Relaxed structures from a DFT study of an adlayer of CH3C on Si-terminated NiSi2(111)

They can include metastable forms and reference structures, such as a clean host or a free molecule. Learned potentials proposed many of the starting structures, and made any amorphous part.

A slab (20 C, 30 H, 36 Ni and 72 Si atoms), relaxed in rev-vdW-DF2 with the first 54 atoms held:
158
Lattice="11.5344 0 0 -5.7672 9.9891 0 0 0 27.5" pbc="T T F"
Si 0 2.22 6
Si 3.845 2.22 6
Si 7.69 2.22 6
Si -1.922 5.55 6
Si 1.922 5.55 6
Si 5.767 5.55 6
Si -3.845 8.879 6
Si 0 8.879 6
Si 3.845 8.879 6
Ni 1.922 1.11 6.785
Ni 5.767 1.11 6.785
Ni 9.612 1.11 6.785
Ni 0 4.44 6.785
Ni 3.845 4.44 6.785
Ni 7.69 4.44 6.785
Ni -1.922 7.769 6.785
Ni 1.922 7.769 6.785
Ni 5.767 7.769 6.785
Si 0 0 7.57
Si 3.845 0 7.57
Si 7.69 0 7.57
Si -1.922 3.33 7.57
Si 1.922 3.33 7.57
Si 5.767 3.33 7.57
Si -3.845 6.659 7.57
Si 0 6.659 7.57
Si 3.845 6.659 7.57
Si 1.922 1.11 9.139
Si 5.767 1.11 9.139
Si 9.612 1.11 9.139
Si 0 4.44 9.139
Si 3.845 4.44 9.139
Si 7.69 4.44 9.139
Si -1.922 7.769 9.139
Si 1.922 7.769 9.139
Si 5.767 7.769 9.139
Ni 0 0 9.924
Ni 3.845 0 9.924
Ni 7.69 0 9.924
Ni -1.922 3.33 9.924
Ni 1.922 3.33 9.924
Ni 5.767 3.33 9.924
Ni -3.845 6.659 9.924
Ni 0 6.659 9.924
Ni 3.845 6.659 9.924
Si 0 2.22 10.709
Si 3.845 2.22 10.709
Si 7.69 2.22 10.709
Si -1.922 5.55 10.709
Si 1.922 5.55 10.709
Si 5.767 5.55 10.709
Si -3.845 8.879 10.709
Si 0 8.879 10.709
Si 3.845 8.879 10.709
Si 7.698 0.019 12.268
Si 11.527 0.004 12.271
Si 1.944 3.288 12.259
Si 5.792 3.34 12.265
Si -1.91 3.394 12.297
Si 0.014 6.607 12.305
Si 3.84 6.645 12.289
Si -3.833 6.662 12.297
Si -1.894 9.935 12.27
Ni -0.011 2.222 13.023
Ni 3.914 2.157 13.007
Ni 5.756 5.567 13.023
Ni 0.035 8.838 13.037
Ni 3.842 8.894 13.023
Ni 7.714 2.269 13.064
Ni 1.943 5.448 13.083
Ni -3.863 8.883 13.062
Ni -1.921 5.607 13.17
Si 1.934 1.189 13.827
Si 1.948 7.685 13.83
Si 5.85 1.035 13.903
Si 9.617 1.132 13.911
Si 3.914 4.354 13.9
Si 5.753 7.775 13.94
Si -0.069 4.386 14.036
Si 7.677 4.525 13.973
Si -1.887 7.826 14.028
Si 4.054 2.043 15.347
Si 3.767 8.899 15.318
Si -3.754 9.149 15.321
Si -0.043 2.154 15.435
Si 7.685 2.301 15.378
Si 1.951 5.311 15.407
Si 5.721 5.565 15.391
Si 0.172 8.789 15.387
Si -1.955 5.688 15.668
Ni 2.004 1.386 16.076
Ni 2.095 7.52 16.109
Ni 6.045 0.912 16.204
Ni 9.583 1.174 16.23
Ni 4.07 4.14 16.19
Ni 5.51 7.667 16.233
Ni 7.615 4.74 16.292
Ni -0.284 4.259 16.378
Ni -1.62 7.836 16.355
Si 3.838 6.357 16.981
Si 9.198 3.233 17.094
Si 5.98 3.028 17.23
C -3.028 6.451 17.224
Si 0.293 6.69 17.299
Si 1.778 9.561 17.337
Si -3.786 8.173 17.424
Si 4.893 9.558 17.405
Si 2.074 3.958 17.626
Si 3.524 0.977 17.766
C 9.124 0.193 18.137
C 5.269 1.553 18.08
C 2.081 2.136 18.069
C 7.606 3.55 18.064
C 3.627 4.907 18.086
C 0.516 4.976 18.095
C 6.049 8.358 18.132
C 1.31 7.972 18.151
C -2.44 9.169 18.197
H -2.003 5.083 18.602
C -2.406 6.099 18.571
H 0.001 1.994 18.728
H -1.575 6.772 18.83
C 1.013 1.686 19.048
H 1.012 0.591 19.166
C 5.865 1.059 19.387
C 4.213 4.627 19.448
H -3.12 6.193 19.399
C 9.214 0.78 19.543
H 6.909 1.372 19.482
C 7.508 3.939 19.535
C 1.968 7.597 19.461
C 5.793 7.816 19.53
H 0.075 9.953 19.477
H 8.926 1.839 19.591
C 0.136 4.744 19.57
H 5.229 5.015 19.568
H 2.112 6.513 19.568
H 2.941 8.089 19.596
H 4.23 3.546 19.665
H -0.61 3.947 19.72
H 7.088 4.94 19.699
H 6.303 6.853 19.685
C -2.166 8.894 19.691
H 4.729 7.654 19.755
H -1.182 8.422 19.873
H 10.233 0.705 19.954
H 1.177 2.118 20.053
H 6.845 3.249 20.079
H 8.48 3.925 20.053
H -0.249 5.654 20.056
H 8.555 0.236 20.239
H 1.023 4.446 20.16
H 3.602 5.107 20.236
H -2.917 8.235 20.155
H 5.319 1.467 20.26
H 1.325 7.928 20.299
H 6.185 8.515 20.293
H -2.173 9.823 20.288

A slab (20 C, 30 H, 36 Ni and 72 Si atoms), relaxed in rev-vdW-DF2 with the first 54 atoms held:
158
Lattice="11.5344 0 0 -5.7672 9.9891 0 0 0 27.5" pbc="T T F"
Si 0 2.22 6
Si 3.845 2.22 6
Si 7.69 2.22 6
Si -1.922 5.55 6
Si 1.922 5.55 6
Si 5.767 5.55 6
Si -3.845 8.879 6
Si 0 8.879 6
Si 3.845 8.879 6
Ni 1.922 1.11 6.785
Ni 5.767 1.11 6.785
Ni 9.612 1.11 6.785
Ni 0 4.44 6.785
Ni 3.845 4.44 6.785
Ni 7.69 4.44 6.785
Ni -1.922 7.769 6.785
Ni 1.922 7.769 6.785
Ni 5.767 7.769 6.785
Si 0 0 7.57
Si 3.845 0 7.57
Si 7.69 0 7.57
Si -1.922 3.33 7.57
Si 1.922 3.33 7.57
Si 5.767 3.33 7.57
Si -3.845 6.659 7.57
Si 0 6.659 7.57
Si 3.845 6.659 7.57
Si 1.922 1.11 9.139
Si 5.767 1.11 9.139
Si 9.612 1.11 9.139
Si 0 4.44 9.139
Si 3.845 4.44 9.139
Si 7.69 4.44 9.139
Si -1.922 7.769 9.139
Si 1.922 7.769 9.139
Si 5.767 7.769 9.139
Ni 0 0 9.924
Ni 3.845 0 9.924
Ni 7.69 0 9.924
Ni -1.922 3.33 9.924
Ni 1.922 3.33 9.924
Ni 5.767 3.33 9.924
Ni -3.845 6.659 9.924
Ni 0 6.659 9.924
Ni 3.845 6.659 9.924
Si 0 2.22 10.709
Si 3.845 2.22 10.709
Si 7.69 2.22 10.709
Si -1.922 5.55 10.709
Si 1.922 5.55 10.709
Si 5.767 5.55 10.709
Si -3.845 8.879 10.709
Si 0 8.879 10.709
Si 3.845 8.879 10.709
Si -0.004 0.013 12.273
Si 7.68 0.03 12.267
Si 1.942 3.294 12.272
Si 5.787 3.337 12.264
Si -1.879 3.372 12.329
Si -3.817 6.617 12.28
Si -0.009 6.587 12.311
Si 3.846 6.667 12.267
Si -1.912 9.928 12.267
Ni 3.898 2.153 13.028
Ni 1.954 5.478 13.046
Ni 5.758 5.574 13.005
Ni -3.872 8.829 13.012
Ni 0.007 8.842 13.033
Ni 3.827 8.917 13.01
Ni 0.026 2.212 13.082
Ni 7.697 2.272 13.062
Ni -1.926 5.551 13.212
Si 1.954 1.101 13.766
Si 1.928 7.733 13.796
Si 5.832 1.043 13.881
Si 9.605 1.163 13.898
Si 3.947 4.37 13.883
Si 5.727 7.8 13.888
Si 7.653 4.499 14.014
Si -1.911 7.765 13.969
Si -0.065 4.359 14.194
Si 2.12 5.469 15.283
Si 5.749 5.674 15.331
Si -3.743 9.02 15.269
Si 3.736 9 15.305
Si 4.081 2.13 15.359
Si 7.642 2.268 15.394
Si 0.083 8.756 15.367
Si 0.126 2.068 15.574
Si -2.042 5.521 15.758
Ni 2.142 1.197 15.999
Ni 2.064 7.623 16.084
Ni 5.982 0.878 16.182
Ni 9.658 1.31 16.207
Ni 4.268 4.211 16.186
Ni 5.487 7.755 16.178
Ni -1.744 7.747 16.288
Ni 7.439 4.637 16.351
Ni -0.62 3.954 16.576
Si 3.823 6.418 16.956
C 1.2 2.616 17.148
C -3.172 6.295 17.237
Si 3.863 0.475 17.29
Si 5.808 2.911 17.312
Si 8.945 3.128 17.316
Si 1.811 4.36 17.271
Si 0.136 6.947 17.306
Si 1.813 9.652 17.287
Si -3.909 8.017 17.365
Si 4.911 9.64 17.36
C 3.472 4.914 17.977
C 0.274 5.198 17.965
C 9.145 0.32 18.089
C 1.284 8.101 18.128
C 5.981 8.37 18.124
C -2.496 8.956 18.1
C 5.146 1.421 18.167
C 7.358 3.496 18.169
H 0.753 0.919 18.497
C 1.003 1.995 18.535
C -2.603 5.996 18.623
H -2.217 4.978 18.72
H -1.774 6.661 18.88
H 1.946 2.05 19.112
H 0.219 2.495 19.123
C 3.873 4.574 19.398
H -3.358 6.139 19.407
C 1.932 7.706 19.436
C 5.78 0.945 19.459
C 9.249 0.867 19.513
C 0.1 4.982 19.487
H 2.101 6.627 19.529
C 5.67 7.818 19.506
H 0.038 9.843 19.549
H 6.811 1.304 19.561
H 8.791 1.859 19.644
H 3.928 3.482 19.552
C 7.192 3.927 19.622
H 2.893 8.213 19.586
C -2.298 8.841 19.613
H -0.67 4.229 19.723
H 6.759 4.93 19.729
H 4.844 4.996 19.678
H 6.121 6.824 19.655
H 4.598 7.714 19.717
H 10.296 0.955 19.846
H -1.327 8.4 19.901
H 1.027 4.619 19.961
H -0.185 5.899 20.029
H 3.144 4.965 20.131
H -3.077 8.229 20.092
H -2.345 9.835 20.088
H 8.744 0.195 20.228
H 6.504 3.25 20.152
H 8.138 3.929 20.186
H 5.214 1.335 20.325
H 1.279 8.008 20.278
H 6.092 8.483 20.282

A slab (20 C, 30 H, 36 Ni and 72 Si atoms), relaxed in rev-vdW-DF2 with the first 54 atoms held:
158
Lattice="11.5344 0 0 -5.7672 9.9891 0 0 0 27.5" pbc="T T F"
Si 0 2.22 6
Si 3.845 2.22 6
Si 7.69 2.22 6
Si -1.922 5.55 6
Si 1.922 5.55 6
Si 5.767 5.55 6
Si -3.845 8.879 6
Si 0 8.879 6
Si 3.845 8.879 6
Ni 1.922 1.11 6.785
Ni 5.767 1.11 6.785
Ni 9.612 1.11 6.785
Ni 0 4.44 6.785
Ni 3.845 4.44 6.785
Ni 7.69 4.44 6.785
Ni -1.922 7.769 6.785
Ni 1.922 7.769 6.785
Ni 5.767 7.769 6.785
Si 0 0 7.57
Si 3.845 0 7.57
Si 7.69 0 7.57
Si -1.922 3.33 7.57
Si 1.922 3.33 7.57
Si 5.767 3.33 7.57
Si -3.845 6.659 7.57
Si 0 6.659 7.57
Si 3.845 6.659 7.57
Si 1.922 1.11 9.139
Si 5.767 1.11 9.139
Si 9.612 1.11 9.139
Si 0 4.44 9.139
Si 3.845 4.44 9.139
Si 7.69 4.44 9.139
Si -1.922 7.769 9.139
Si 1.922 7.769 9.139
Si 5.767 7.769 9.139
Ni 0 0 9.924
Ni 3.845 0 9.924
Ni 7.69 0 9.924
Ni -1.922 3.33 9.924
Ni 1.922 3.33 9.924
Ni 5.767 3.33 9.924
Ni -3.845 6.659 9.924
Ni 0 6.659 9.924
Ni 3.845 6.659 9.924
Si 0 2.22 10.709
Si 3.845 2.22 10.709
Si 7.69 2.22 10.709
Si -1.922 5.55 10.709
Si 1.922 5.55 10.709
Si 5.767 5.55 10.709
Si -3.845 8.879 10.709
Si 0 8.879 10.709
Si 3.845 8.879 10.709
Si -0.002 0.036 12.269
Si 7.708 0.004 12.263
Si 1.963 3.305 12.259
Si 5.784 3.304 12.273
Si -1.956 3.395 12.289
Si 0.006 6.607 12.295
Si 7.651 6.648 12.313
Si 3.915 6.658 12.295
Si -1.919 9.903 12.272
Ni 3.893 2.112 13.008
Ni -0.026 2.294 13.029
Ni 1.987 5.506 13
Ni 0.039 8.821 13.036
Ni 3.871 8.916 12.998
Ni 7.707 2.23 13.063
Ni 5.769 5.488 13.12
Ni -1.962 5.597 13.149
Ni -3.924 8.867 13.094
Si 1.883 1.175 13.819
Si 1.99 7.71 13.796
Si 5.872 1.034 13.911
Si 9.63 1.16 13.897
Si 3.87 4.301 13.906
Si -0.013 4.498 13.891
Si -1.931 7.821 13.961
Si 7.683 4.42 14.069
Si 5.716 7.683 14.11
Si 4.011 1.905 15.313
Si 1.955 5.408 15.306
Si 0.154 8.774 15.345
Si 3.839 8.983 15.27
Si 0.018 2.327 15.383
Si -3.699 9.149 15.366
Si 7.713 2.174 15.495
Si 5.64 5.327 15.605
Si -2.035 5.625 15.605
Ni 1.972 1.391 16.099
Ni 2.219 7.612 16.072
Ni 5.965 0.871 16.236
Ni 9.723 1.165 16.191
Ni 3.71 3.944 16.188
Ni -0.003 4.693 16.194
Ni -1.755 7.9 16.26
Ni 7.702 4.386 16.426
Ni 4.993 7.373 16.402
Si 0.163 6.861 16.947
Si -1.628 3.271 17.022
C -3.122 6.263 17.112
Si 3.432 6.021 17.158
Si 5.369 2.887 17.294
Si -3.997 7.936 17.335
Si 1.709 9.524 17.317
Si 4.785 9.464 17.465
Si 3.396 0.6 17.736
Si 1.601 3.317 17.653
C 6.747 3.881 17.962
C 1.282 7.852 18.042
C 9.026 0.274 18.068
C 5.073 1.288 18.099
C -0.177 3.779 18.096
C 2.965 4.527 18.115
C 5.873 8.168 18.117
C -2.532 8.796 18.102
C 1.986 1.635 18.28
C -2.533 5.918 18.486
H -2.372 4.845 18.597
H -1.577 6.413 18.689
H 0.002 1.186 19.09
H 8.32 1.995 19.189
C 1.067 1.062 19.335
C 8.952 1.109 19.333
H -3.209 6.204 19.302
C 6.873 4.121 19.435
C 1.817 7.501 19.414
C 5.653 0.96 19.468
C -0.194 4.332 19.526
C 3.569 4.267 19.492
H -4.518 9.988 19.529
H 3.811 3.203 19.648
H 0.005 5.413 19.598
H 1.996 6.427 19.559
C 5.627 7.749 19.565
H 2.755 8.036 19.63
C -2.12 8.561 19.572
H 0.125 9.882 19.591
H 6.567 1.521 19.67
H 9.932 1.478 19.667
H 4.468 4.866 19.685
H 6.652 5.174 19.679
H 5.553 6.657 19.669
H -1.107 8.137 19.677
H 7.893 3.953 19.817
H 6.184 3.511 20.036
H -1.15 4.145 20.039
H 4.693 8.165 19.975
H 0.578 3.835 20.14
H -2.802 7.889 20.112
H 8.525 0.529 20.172
H 1.091 7.818 20.186
H 6.44 8.09 20.231
H -2.123 9.5 20.15
H 4.937 1.221 20.271
H 1.23 1.603 20.288
H 2.84 4.54 20.278

A slab (20 C, 30 H, 36 Ni and 72 Si atoms), relaxed in rev-vdW-DF2 with the first 54 atoms held:
158
Lattice="11.5344 0 0 -5.7672 9.9891 0 0 0 27.5" pbc="T T F"
Si 0 2.22 6
Si 3.845 2.22 6
Si 7.69 2.22 6
Si -1.922 5.55 6
Si 1.922 5.55 6
Si 5.767 5.55 6
Si -3.845 8.879 6
Si 0 8.879 6
Si 3.845 8.879 6
Ni 1.922 1.11 6.785
Ni 5.767 1.11 6.785
Ni 9.612 1.11 6.785
Ni 0 4.44 6.785
Ni 3.845 4.44 6.785
Ni 7.69 4.44 6.785
Ni -1.922 7.769 6.785
Ni 1.922 7.769 6.785
Ni 5.767 7.769 6.785
Si 0 0 7.57
Si 3.845 0 7.57
Si 7.69 0 7.57
Si -1.922 3.33 7.57
Si 1.922 3.33 7.57
Si 5.767 3.33 7.57
Si -3.845 6.659 7.57
Si 0 6.659 7.57
Si 3.845 6.659 7.57
Si 1.922 1.11 9.139
Si 5.767 1.11 9.139
Si 9.612 1.11 9.139
Si 0 4.44 9.139
Si 3.845 4.44 9.139
Si 7.69 4.44 9.139
Si -1.922 7.769 9.139
Si 1.922 7.769 9.139
Si 5.767 7.769 9.139
Ni 0 0 9.924
Ni 3.845 0 9.924
Ni 7.69 0 9.924
Ni -1.922 3.33 9.924
Ni 1.922 3.33 9.924
Ni 5.767 3.33 9.924
Ni -3.845 6.659 9.924
Ni 0 6.659 9.924
Ni 3.845 6.659 9.924
Si 0 2.22 10.709
Si 3.845 2.22 10.709
Si 7.69 2.22 10.709
Si -1.922 5.55 10.709
Si 1.922 5.55 10.709
Si 5.767 5.55 10.709
Si -3.845 8.879 10.709
Si 0 8.879 10.709
Si 3.845 8.879 10.709
Si 7.696 0.012 12.271
Si 11.522 0.004 12.273
Si 1.942 3.292 12.26
Si 5.795 3.31 12.264
Si -1.944 3.389 12.297
Si 0.008 6.622 12.293
Si 3.882 6.645 12.286
Si -3.845 6.658 12.303
Si -1.907 9.927 12.274
Ni 3.899 2.146 13.005
Ni -0.039 2.236 13.012
Ni 1.962 5.49 13.02
Ni 3.847 8.884 13.015
Ni 7.706 2.238 13.09
Ni 5.776 5.519 13.059
Ni 0.025 8.84 13.052
Ni -3.883 8.877 13.088
Ni -1.927 5.608 13.165
Si 1.898 1.176 13.807
Si 1.946 7.701 13.834
Si 5.847 1.038 13.936
Si 9.611 1.129 13.921
Si 3.885 4.345 13.859
Si -0.019 4.425 13.9
Si 7.704 4.466 14.023
Si 5.746 7.736 13.976
Si -1.895 7.824 14.034
Si 4.003 1.983 15.326
Si 1.956 5.397 15.326
Si 3.776 8.922 15.298
Si -0.035 2.194 15.419
Si 0.135 8.795 15.405
Si -3.682 9.141 15.362
Si 7.669 2.261 15.499
Si 5.722 5.443 15.455
Si -1.952 5.675 15.638
Ni 1.975 1.37 16.057
Ni 3.851 4.099 16.128
Ni 2.095 7.567 16.125
Ni 9.618 1.152 16.239
Ni -0.048 4.42 16.197
Ni 5.955 0.932 16.253
Ni 5.384 7.558 16.255
Ni 7.693 4.576 16.388
Ni -1.658 7.821 16.378
Si 9.617 3.308 16.868
Si 3.738 6.277 16.997
C -3.033 6.361 17.209
Si 5.433 2.985 17.284
Si 0.272 6.688 17.291
Si 1.703 9.577 17.342
Si -3.909 8.03 17.401
Si 4.808 9.476 17.443
Si 1.949 3.832 17.593
Si 3.327 0.816 17.799
C 6.843 3.941 17.935
C 9.053 0.211 18.119
C 5.039 1.427 18.115
C 1.934 2.034 18.097
C 3.503 4.802 18.066
C 0.526 4.988 18.107
C 1.282 7.971 18.148
C 5.936 8.235 18.143
C -2.595 9.021 18.231
H -2.093 4.968 18.61
C -2.451 6.003 18.576
H -0.172 1.982 18.684
H -1.615 6.653 18.861
C 0.815 1.622 19.027
H 0.76 0.526 19.13
C 5.677 0.992 19.425
C 7.103 3.993 19.405
H -3.189 6.111 19.382
C 9.083 0.854 19.504
H 6.698 1.372 19.521
H 8.738 1.897 19.5
C 3.95 4.537 19.491
C 1.92 7.618 19.472
H -0.038 9.887 19.517
C 0.089 4.707 19.552
H 2.095 6.54 19.585
C 5.701 7.737 19.561
H 2.872 8.145 19.626
H 4.071 3.459 19.696
H 8.155 3.811 19.672
H -0.679 3.924 19.659
H 6.214 6.78 19.744
C -2.306 8.767 19.725
H 6.886 5 19.806
H 4.877 5.053 19.76
H 4.64 7.584 19.807
H 10.091 0.853 19.944
H -1.311 8.321 19.907
H 0.968 2.031 20.044
H 6.476 3.301 19.983
H -0.288 5.609 20.056
H 8.437 0.299 20.204
H 0.953 4.365 20.15
H 3.178 4.904 20.193
H -3.039 8.093 20.197
H 5.108 1.363 20.301
H 1.248 7.929 20.295
H 6.105 8.459 20.295
H -2.333 9.7 20.314

A slab (36 Ni and 72 Si atoms), relaxed in rev-vdW-DF2 with the first 54 atoms held:
108
Lattice="11.5344 0 0 -5.7672 9.9891 0 0 0 27.5" pbc="T T F"
Si 0 2.22 6
Si 3.845 2.22 6
Si 7.69 2.22 6
Si -1.922 5.55 6
Si 1.922 5.55 6
Si 5.767 5.55 6
Si -3.845 8.879 6
Si 0 8.879 6
Si 3.845 8.879 6
Ni 1.922 1.11 6.785
Ni 5.767 1.11 6.785
Ni 9.612 1.11 6.785
Ni 0 4.44 6.785
Ni 3.845 4.44 6.785
Ni 7.69 4.44 6.785
Ni -1.922 7.769 6.785
Ni 1.922 7.769 6.785
Ni 5.767 7.769 6.785
Si 0 0 7.57
Si 3.845 0 7.57
Si 7.69 0 7.57
Si -1.922 3.33 7.57
Si 1.922 3.33 7.57
Si 5.767 3.33 7.57
Si -3.845 6.659 7.57
Si 0 6.659 7.57
Si 3.845 6.659 7.57
Si 1.922 1.11 9.139
Si 5.767 1.11 9.139
Si 9.612 1.11 9.139
Si 0 4.44 9.139
Si 3.845 4.44 9.139
Si 7.69 4.44 9.139
Si -1.922 7.769 9.139
Si 1.922 7.769 9.139
Si 5.767 7.769 9.139
Ni 0 0 9.924
Ni 3.845 0 9.924
Ni 7.69 0 9.924
Ni -1.922 3.33 9.924
Ni 1.922 3.33 9.924
Ni 5.767 3.33 9.924
Ni -3.845 6.659 9.924
Ni 0 6.659 9.924
Ni 3.845 6.659 9.924
Si 0 2.22 10.709
Si 3.845 2.22 10.709
Si 7.69 2.22 10.709
Si -1.922 5.55 10.709
Si 1.922 5.55 10.709
Si 5.767 5.55 10.709
Si -3.845 8.879 10.709
Si 0 8.879 10.709
Si 3.845 8.879 10.709
Si -1.885 3.308 12.271
Si 1.96 3.308 12.271
Si 5.805 3.308 12.27
Si -3.807 6.638 12.271
Si 0.037 6.638 12.271
Si 3.882 6.638 12.271
Si -5.729 9.967 12.271
Si -1.885 9.967 12.271
Si 1.96 9.967 12.271
Ni 0.041 2.196 13.064
Ni 3.886 2.196 13.064
Ni 7.731 2.196 13.064
Ni -1.882 5.526 13.064
Ni 1.963 5.526 13.065
Ni 5.808 5.526 13.064
Ni -3.804 8.855 13.064
Ni 0.041 8.856 13.064
Ni 3.886 8.855 13.064
Si 1.966 1.084 13.849
Si 9.655 1.085 13.85
Si 3.889 4.414 13.849
Si -1.879 7.744 13.85
Si 5.811 7.745 13.849
Si 5.811 1.085 13.85
Si 0.043 4.415 13.85
Si 7.733 4.414 13.85
Si 1.966 7.744 13.85
Si 0.062 2.183 15.442
Si 3.908 2.183 15.441
Si 7.752 2.184 15.443
Si -1.86 5.513 15.443
Si 1.986 5.513 15.442
Si 5.831 5.513 15.441
Si -3.781 8.842 15.442
Si 0.063 8.843 15.443
Si 3.907 8.844 15.442
Ni 1.986 1.073 16.155
Ni 5.831 1.073 16.157
Ni 9.675 1.073 16.157
Ni 0.064 4.403 16.157
Ni 3.909 4.402 16.157
Ni 7.753 4.403 16.157
Ni -1.859 7.732 16.157
Ni 1.986 7.732 16.157
Ni 5.831 7.733 16.155
Si -1.859 3.293 16.882
Si 1.986 3.292 16.88
Si 5.831 3.293 16.881
Si -3.782 6.623 16.882
Si 0.063 6.623 16.88
Si 3.909 6.623 16.88
Si -5.704 9.952 16.88
Si -1.859 9.952 16.881
Si 1.986 9.952 16.882
